Relaxed structures: I4/mmm Bi2O2Se(103) on Pa-3 PtAs2(110)

3 cells of Bi2O2Se(103) on 2 of PtAs2(110), with [3-3-1] along [1-11]; the film is strained by +2.9% and +0.4% in the plane and −1.3% along its normal. The learned potential PET-MAD placed the film on the substrate, for up to three pairs of terminations. DFT then relaxed up to 6 Å on each side of the interface, with the rest of the substrate held and the rest of the film rigid, and the same atoms of each slab alone.

The interface (88 As, 48 Bi, 48 O, 44 Pt and 24 Se atoms), relaxed in r2SCAN+rVV10:
252
Lattice="5.9958 8.4793 0 -5.9958 8.4793 0 0 0 60.48" pbc="T T F"
As -2.222 9.35 7.618
As 3.774 9.35 7.618
As 2.268 5.168 8.432
As 2.268 13.647 8.432
Pt -0.14 0.208 8.714
As -2.21 3.196 8.663
Pt 0.057 4.231 8.746
Pt -0.14 8.688 8.714
As -2.21 11.676 8.663
Pt 0.057 12.71 8.746
As -3.734 8.536 9.425
As 2.261 8.536 9.425
As -0.721 6.431 9.534
As -0.721 14.91 9.534
Pt -2.998 6.35 10.582
Pt 2.998 6.35 10.582
As 0.74 3.08 10.714
As 0.74 11.56 10.714
As -0.727 1.182 10.811
As -0.727 9.661 10.811
Pt -3.008 10.597 10.794
Pt 2.988 10.597 10.794
As 0.675 6.37 11.575
As 0.675 14.849 11.575
As -2.314 4.28 11.826
As -2.314 12.759 11.826
Pt -0.003 4.26 12.794
As -2.309 7.456 12.777
As 3.687 7.456 12.777
Pt -0.001 8.452 12.826
As -3.698 9.413 12.843
As 2.298 9.413 12.843
Pt -0.003 12.739 12.794
Pt -0.001 16.931 12.826
As 2.301 4.24 13.795
As 2.301 12.719 13.795
As -0.697 2.12 13.943
As -0.697 10.599 13.943
As -0.697 5.373 14.929
Pt -2.998 6.359 14.929
Pt 2.998 6.359 14.929
As 0.697 7.346 14.929
Pt -2.998 10.599 14.929
Pt 2.998 10.599 14.929
As -0.697 13.853 14.929
As 0.697 15.825 14.929
As 0.697 2.12 15.915
As 0.697 10.599 15.915
As -2.301 8.479 16.063
As 3.695 8.479 16.063
Pt 0 0 17.049
As -2.301 3.254 17.049
Pt 0 4.24 17.049
As -3.695 5.226 17.049
As 2.301 5.226 17.049
Pt 0 8.479 17.049
As -2.301 11.733 17.049
Pt 0 12.719 17.049
As -3.695 8.479 18.035
As 2.301 8.479 18.035
As -0.697 6.359 18.183
As -0.697 14.839 18.183
As -0.697 1.134 19.169
As 0.697 3.106 19.169
Pt -2.998 6.359 19.169
Pt 2.998 6.359 19.169
As -0.697 9.613 19.169
Pt -2.998 10.599 19.169
Pt 2.998 10.599 19.169
As 0.697 11.585 19.169
As 0.697 6.359 20.155
As 0.697 14.839 20.155
As -2.301 4.24 20.302
As -2.301 12.719 20.302
Pt 0 0 21.288
Pt 0 4.24 21.288
As -2.301 7.493 21.288
As 3.695 7.493 21.288
Pt 0 8.479 21.288
As -3.695 9.465 21.288
As 2.301 9.465 21.288
Pt 0 12.719 21.288
As 2.301 4.24 22.274
As 2.301 12.719 22.274
As -0.697 2.12 22.422
As -0.697 10.599 22.422
As -0.697 5.373 23.408
Pt -2.998 6.359 23.408
Pt 2.998 6.359 23.408
As 0.697 7.346 23.408
Pt -2.998 10.599 23.408
Pt 2.998 10.599 23.408
As -0.697 13.853 23.408
As 0.697 15.825 23.408
As 0.697 2.12 24.394
As 0.697 10.599 24.394
As -2.301 8.479 24.542
As 3.695 8.479 24.542
As -2.299 3.285 25.5
Pt -0.002 4.258 25.527
As -3.688 5.254 25.55
Pt 0.007 8.468 25.545
As -2.295 11.768 25.484
Pt 0.005 12.737 25.501
Pt 0.002 16.945 25.534
As 2.31 5.248 25.552
As -3.697 8.46 26.495
As 2.302 8.464 26.516
As -0.67 14.834 26.733
As -0.667 6.352 26.759
Pt -3.001 10.607 27.53
As 0.687 3.083 27.599
As -0.718 9.689 27.626
Pt 3.003 10.612 27.577
As 0.712 11.626 27.576
As -0.71 1.12 27.651
Pt -3.005 6.393 27.716
Pt 3 6.37 27.716
As -2.219 4.227 28.803
As 0.762 6.285 28.798
As 0.721 14.84 28.779
As -2.263 12.662 28.87
Pt -0.009 8.468 29.576
As -3.746 9.489 29.585
As 2.232 9.499 29.647
Pt -0.032 0.079 29.741
Pt 0.089 4.045 29.734
Pt 0.021 12.602 29.743
As -2.233 7.53 29.849
As 3.722 7.562 29.839
As 2.178 11.986 30.475
As 2.227 3.278 30.553
O -0.148 4.528 31.92
O 2.387 12.815 32.018
Se -0.025 0.777 32.332
O -2.249 13.31 32.5
Bi -0.299 12.441 32.575
Bi -4.074 7.187 32.693
Bi -0.107 7.307 32.736
Bi 3.843 7.054 32.779
Se -2.082 9.427 32.977
Se 1.822 9.385 33.014
Bi -1.764 3.914 33.199
Bi 1.888 3.952 33.229
O 0.028 14.518 33.382
O -2.013 6.003 33.615
O 1.735 6.107 33.578
O -4.091 7.411 34.9
O -0.128 7.469 35.016
O 3.924 7.351 35.066
Bi -0.048 9.897 35.405
Bi 3.844 9.636 35.535
Bi -4 9.685 35.53
Se -0.133 3.832 35.716
Se -2.17 12.203 35.741
Se 1.942 12.16 35.701
Bi -2.038 6.579 35.827
Bi -0.051 15.011 35.775
Bi 1.826 6.588 35.863
O -0.07 0.231 36.331
O 1.925 8.78 36.346
O -2.163 8.772 36.361
O -4.098 10.065 37.753
O -0.1 10.065 37.753
O 3.897 10.065 37.753
Bi -2.099 3.852 38.256
Bi 1.898 3.852 38.256
Bi -0.1 12.332 38.256
Se -4.101 6.486 38.431
Se -0.104 6.486 38.431
Se 3.893 6.486 38.431
Bi -0.098 0.71 38.6
Bi -2.097 9.189 38.6
Bi 1.901 9.189 38.6
O -0.103 2.951 39.107
O -2.102 11.43 39.107
O 1.896 11.43 39.107
O -2.099 4.277 40.528
O 1.898 4.277 40.528
O -0.1 12.756 40.528
Bi -2.099 6.544 41.032
Bi 1.898 6.544 41.032
Bi -0.1 15.023 41.032
Se -4.101 9.177 41.207
Se -0.104 9.177 41.207
Se 3.893 9.177 41.207
Bi -0.098 3.401 41.376
Bi -2.097 11.88 41.376
Bi 1.901 11.88 41.376
O -0.103 5.643 41.883
O 3.894 5.643 41.883
O 1.896 14.122 41.883
O -2.099 6.968 43.304
O 1.898 6.968 43.304
O -0.1 15.447 43.304
Bi -0.1 0.756 43.807
Bi -2.099 9.235 43.807
Bi 1.898 9.235 43.807
Se -2.103 3.389 43.983
Se 1.895 3.389 43.983
Se -0.104 11.869 43.983
Bi -4.095 6.093 44.152
Bi -0.098 6.093 44.152
Bi 3.899 6.093 44.152
O -4.1 8.334 44.658
O -0.103 8.334 44.658
O 3.894 8.334 44.658
O -0.1 1.18 46.08
O -2.099 9.66 46.08
O 1.898 9.66 46.08
Bi -0.1 3.447 46.583
Bi -2.099 11.927 46.583
Bi 1.898 11.927 46.583
Se -2.103 6.081 46.758
Se 1.895 6.081 46.758
Se -0.104 14.56 46.758
Bi -4.095 8.784 46.927
Bi -0.098 8.784 46.927
Bi 3.899 8.784 46.927
O -4.1 11.025 47.434
O -0.103 11.025 47.434
O 3.894 11.025 47.434
O -0.117 3.906 48.815
O -2.116 12.386 48.815
O 1.881 12.386 48.815
Bi -4.19 6.088 49.271
Bi -0.193 6.088 49.271
Bi 3.804 6.088 49.271
Se 0.052 0.267 49.571
Se -1.947 8.747 49.571
Se 2.05 8.747 49.571
Bi 1.826 3.003 49.821
Bi -0.172 11.483 49.821
Bi 3.825 11.483 49.821
O -2.149 5.268 50.199
O 1.848 5.268 50.199
O -0.15 13.748 50.199
O -4.195 6.472 51.603
O -0.197 6.472 51.603
O 3.8 6.472 51.603
Se -0.088 3.035 52.099
Bi -4.529 8.713 52.054
Bi -0.532 8.713 52.054
Bi 3.466 8.713 52.054
Se -2.087 11.515 52.099
Se 1.911 11.515 52.099
Bi -2.231 5.645 52.383
Bi 1.767 5.645 52.383
Bi -0.232 14.124 52.383
O -2.222 7.789 52.911
O 1.775 7.789 52.911
O -0.224 16.268 52.911

The strained slab of I4/mmm Bi2O2Se(103) alone (48 Bi, 48 O and 24 Se atoms), relaxed in r2SCAN+rVV10:
120
Lattice="5.9958 8.4793 0 -5.9958 8.4793 0 0 0 34.56" pbc="T T F"
O 0.059 4.889 6.938
O -1.941 13.368 6.938
O 2.058 13.368 6.938
Bi -3.928 7.056 7.486
Bi 0.07 7.055 7.487
Bi 4.067 7.055 7.486
Se -0.075 1.091 7.766
Bi -1.64 3.99 7.781
Bi 2.356 3.989 7.781
Se -2.074 9.569 7.766
Se 1.923 9.571 7.765
Bi 0.358 12.468 7.781
O -1.977 6.179 8.271
O 2.022 6.179 8.271
O 0.023 14.658 8.271
O -4.016 7.383 9.663
O -0.019 7.385 9.665
O 3.978 7.384 9.664
Bi -3.965 9.672 10.058
Bi 0.032 9.673 10.058
Bi 4.029 9.672 10.057
Se -0.265 3.888 10.274
Se -2.264 12.367 10.274
Se 1.733 12.368 10.273
Bi -1.962 6.591 10.59
Bi 2.035 6.591 10.59
Bi 0.036 15.07 10.59
O -0.059 0.274 11.062
O -2.056 8.753 11.062
O 1.94 8.753 11.062
O -4.068 10.114 12.443
O -0.071 10.114 12.443
O 3.926 10.114 12.443
Bi -2.069 3.902 12.946
Bi 1.928 3.902 12.946
Bi -0.071 12.381 12.946
Se -4.072 6.535 13.122
Se -0.075 6.535 13.122
Se 3.923 6.535 13.122
Bi -0.069 0.759 13.29
Bi -2.067 9.238 13.29
Bi 1.93 9.238 13.29
O -0.074 3 13.797
O -2.072 11.48 13.797
O 1.925 11.48 13.797
O -2.07 4.326 15.219
O 1.928 4.326 15.219
O -0.071 12.805 15.219
Bi -2.069 6.593 15.722
Bi 1.928 6.593 15.722
Bi -0.071 15.072 15.722
Se -4.072 9.227 15.897
Se -0.075 9.227 15.897
Se 3.923 9.227 15.897
Bi -0.069 3.45 16.066
Bi -2.067 11.93 16.066
Bi 1.93 11.93 16.066
O -0.074 5.692 16.573
O 3.924 5.692 16.573
O 1.925 14.171 16.573
O -2.07 7.017 17.994
O 1.928 7.017 17.994
O -0.071 15.497 17.994
Bi -0.071 0.805 18.498
Bi -2.069 9.284 18.498
Bi 1.928 9.284 18.498
Se -2.073 3.439 18.673
Se 1.924 3.439 18.673
Se -0.075 11.918 18.673
Bi -4.066 6.142 18.842
Bi -0.069 6.142 18.842
Bi 3.929 6.142 18.842
O -4.071 8.383 19.349
O -0.074 8.383 19.349
O 3.924 8.383 19.349
O -0.071 1.23 20.77
O -2.07 9.709 20.77
O 1.928 9.709 20.77
Bi -0.071 3.497 21.273
Bi -2.069 11.976 21.273
Bi 1.928 11.976 21.273
Se -2.073 6.13 21.449
Se 1.924 6.13 21.449
Se -0.075 14.61 21.449
Bi -4.066 8.833 21.618
Bi -0.069 8.833 21.618
Bi 3.929 8.833 21.618
O -4.071 11.075 22.124
O -0.074 11.075 22.124
O 3.924 11.075 22.124
O -0.088 3.956 23.505
O -2.086 12.435 23.505
O 1.911 12.435 23.505
Bi -4.16 6.138 23.961
Bi -0.163 6.138 23.961
Bi 3.834 6.138 23.961
Se 0.081 0.317 24.261
Se -1.918 8.796 24.261
Se 2.08 8.796 24.261
Bi -2.141 3.053 24.511
Bi 1.856 3.053 24.511
Bi -0.143 11.532 24.511
O -2.119 5.318 24.889
O 1.878 5.318 24.889
O -0.121 13.797 24.889
O -4.165 6.521 26.293
O -0.168 6.521 26.293
O 3.829 6.521 26.293
Bi -4.499 8.762 26.744
Bi -0.502 8.762 26.744
Bi 3.495 8.762 26.744
Se -0.058 3.085 26.789
Se -2.057 11.564 26.789
Se 1.94 11.564 26.789
Bi -2.201 5.694 27.074
Bi 1.796 5.694 27.074
Bi -0.203 14.173 27.074
O -2.193 7.838 27.601
O 1.804 7.838 27.601
O -0.194 16.318 27.601
